Relaxed structures: Pm-3m CoGa(110) on Cmcm NiB(111)

4 cells of CoGa(110) on 3 of NiB(111), with [1-11] along [11-2]; the film is strained by +4.3% and −0.4% in the plane and −1.8% along its normal. The learned potential PET-MAD placed the film on the substrate, for up to three pairs of terminations. DFT then relaxed up to 6 Å on each side of the interface, with the rest of the substrate held and the rest of the film rigid, and the same atoms of each slab alone.

The interface (36 B, 24 Co, 24 Ga and 36 Ni atoms), relaxed in r2SCAN+rVV10:
120
Lattice="-2.8551 4.0068 0 -8.9371 -4.0068 0 0 0 35.84" pbc="T T F"
B -8.199 -2.386 6.779
B -7.123 1.621 6.779
B -3.192 1.621 6.779
Ni -8.127 -0.322 6.957
Ni -4.197 -0.322 6.957
Ni -3.121 3.685 6.957
B -10.08 0.248 7.225
B -6.149 0.248 7.225
B -2.218 0.248 7.225
Ni -10.104 -1.917 7.264
Ni -6.173 -1.917 7.264
Ni -5.097 2.09 7.264
B -10.996 -0.583 8.66
B -7.065 -0.583 8.66
B -3.134 -0.583 8.66
Ni -8.134 -2.475 8.898
Ni -7.059 1.531 8.898
Ni -3.128 1.531 8.898
Ni -9.039 -0.075 9.297
Ni -5.108 -0.074 9.297
Ni -1.177 -0.074 9.297
B -10.076 -1.937 9.407
B -6.145 -1.937 9.407
B -5.069 2.07 9.407
B -7.079 -2.782 10.696
B -6.003 1.225 10.696
B -2.072 1.225 10.696
Ni -10.999 -0.646 10.831
Ni -7.068 -0.646 10.831
Ni -3.138 -0.646 10.831
Ni -9.016 -2.272 11.256
Ni -5.085 -2.272 11.256
Ni -4.01 1.735 11.256
B -9.012 -0.125 11.413
B -5.081 -0.125 11.413
B -1.151 -0.125 11.413
B -9.938 -0.969 12.683
B -6.007 -0.969 12.683
B -4.931 3.038 12.683
Ni -7.079 -2.829 12.839
Ni -6.003 1.177 12.839
Ni -2.072 1.177 12.839
Ni -7.937 -0.453 13.248
Ni -4.011 -0.453 13.245
Ni -2.95 3.565 13.245
B -8.998 -2.315 13.42
B -7.931 1.685 13.4
B -3.989 1.696 13.414
Ni -9.916 -0.998 14.75
B -8.863 0.832 14.689
B -4.909 0.853 14.681
B -0.987 0.882 14.712
Ni -5.983 -1.03 14.79
Ni -4.914 3.003 14.799
Ni -6.858 1.355 15.236
Ni -7.922 -2.63 15.275
Ni -2.922 1.392 15.293
B -7.952 -0.532 15.397
B -4.011 -0.495 15.407
B -2.969 3.534 15.427
B -4.923 -1.339 16.767
Ni -8.782 0.798 16.803
Ni -4.886 0.807 16.807
B -3.851 2.7 16.828
Ni -0.948 0.877 16.874
Ni -10.77 -0.753 17.06
Ni -6.867 -0.833 17.071
Ni -2.936 -0.843 17.104
B -6.797 1.298 17.343
B -7.827 -2.715 17.402
B -2.832 1.412 17.524
B -8.917 -1.352 17.57
Co -4.825 -1.773 18.861
Co -4.172 2.167 18.882
Ga -6.074 0.287 19.143
Co -1.468 2.046 19.131
Ga -8.968 -3.896 19.175
Co -7.684 -1.839 19.212
Ga -9.031 0.204 19.19
Ga -3.049 0.037 19.25
Ga -5.998 2.149 21.03
Ga -6.082 -1.819 21.083
Co -4.603 0.147 21.078
Co -1.558 0.09 21.118
Co -7.524 0.185 21.128
Ga -3.008 2.107 21.081
Ga -9.037 -1.867 21.163
Co -10.429 0.142 21.169
Co -7.541 -1.855 23.086
Co -4.598 -1.846 23.061
Ga -3.084 0.132 23.054
Ga -0.13 0.128 23.091
Ga -8.966 0.154 23.093
Ga -6.03 0.154 23.073
Co -4.509 2.135 23.051
Co -1.566 2.131 23.085
Ga -9.021 -1.861 25.05
Ga -6.073 -1.861 25.05
Co -10.448 0.142 25.032
Co -7.5 0.142 25.032
Co -4.552 0.142 25.032
Co -1.604 0.142 25.032
Ga -5.98 2.146 25.05
Ga -3.032 2.146 25.05
Co -7.548 -1.864 26.973
Co -4.6 -1.864 26.973
Ga -8.975 0.141 27.009
Ga -6.027 0.141 27.009
Ga -3.079 0.141 27.009
Ga -0.131 0.141 27.009
Co -4.507 2.143 26.973
Co -1.559 2.143 26.973
Co -10.45 0.142 28.867
Co -7.502 0.142 28.867
Co -4.554 0.142 28.867
Co -1.606 0.142 28.867
Ga -9.024 -1.861 29.127
Ga -6.076 -1.861 29.127
Ga -5.983 2.146 29.127
Ga -3.035 2.146 29.127

The strained slab of Pm-3m CoGa(110) alone (24 Co and 24 Ga atoms), relaxed in r2SCAN+rVV10:
48
Lattice="-2.8551 4.0068 0 -8.9371 -4.0068 0 0 0 24" pbc="T T F"
Ga -8.963 0.16 6.935
Ga -6.013 0.16 6.938
Ga -3.064 0.158 6.936
Ga -0.116 0.158 6.936
Co -7.532 -1.845 7.195
Co -4.585 -1.844 7.196
Co -4.491 2.161 7.195
Co -1.542 2.162 7.196
Ga -9.005 -1.848 9.055
Ga -6.058 -1.847 9.055
Co -10.432 0.155 9.092
Co -7.486 0.155 9.092
Co -4.538 0.156 9.091
Co -1.589 0.156 9.092
Ga -5.965 2.161 9.055
Ga -3.016 2.16 9.055
Co -7.532 -1.847 11.032
Co -4.583 -1.846 11.031
Ga -8.959 0.158 11.015
Ga -6.011 0.158 11.014
Ga -3.063 0.158 11.014
Ga -0.115 0.158 11.014
Co -4.491 2.161 11.031
Co -1.542 2.16 11.031
Ga -9.005 -1.845 12.988
Ga -6.057 -1.845 12.988
Co -10.433 0.158 12.97
Co -7.485 0.158 12.97
Co -4.537 0.158 12.97
Co -1.588 0.158 12.97
Ga -5.964 2.162 12.988
Ga -3.016 2.162 12.988
Co -7.532 -1.848 14.911
Co -4.584 -1.848 14.911
Ga -8.96 0.157 14.947
Ga -6.012 0.157 14.947
Ga -3.063 0.157 14.947
Ga -0.115 0.157 14.947
Co -4.491 2.159 14.911
Co -1.543 2.159 14.911
Co -10.434 0.158 16.805
Co -7.486 0.158 16.805
Co -4.538 0.158 16.805
Co -1.59 0.158 16.805
Ga -9.008 -1.845 17.065
Ga -6.06 -1.845 17.065
Ga -5.967 2.162 17.065
Ga -3.019 2.162 17.065
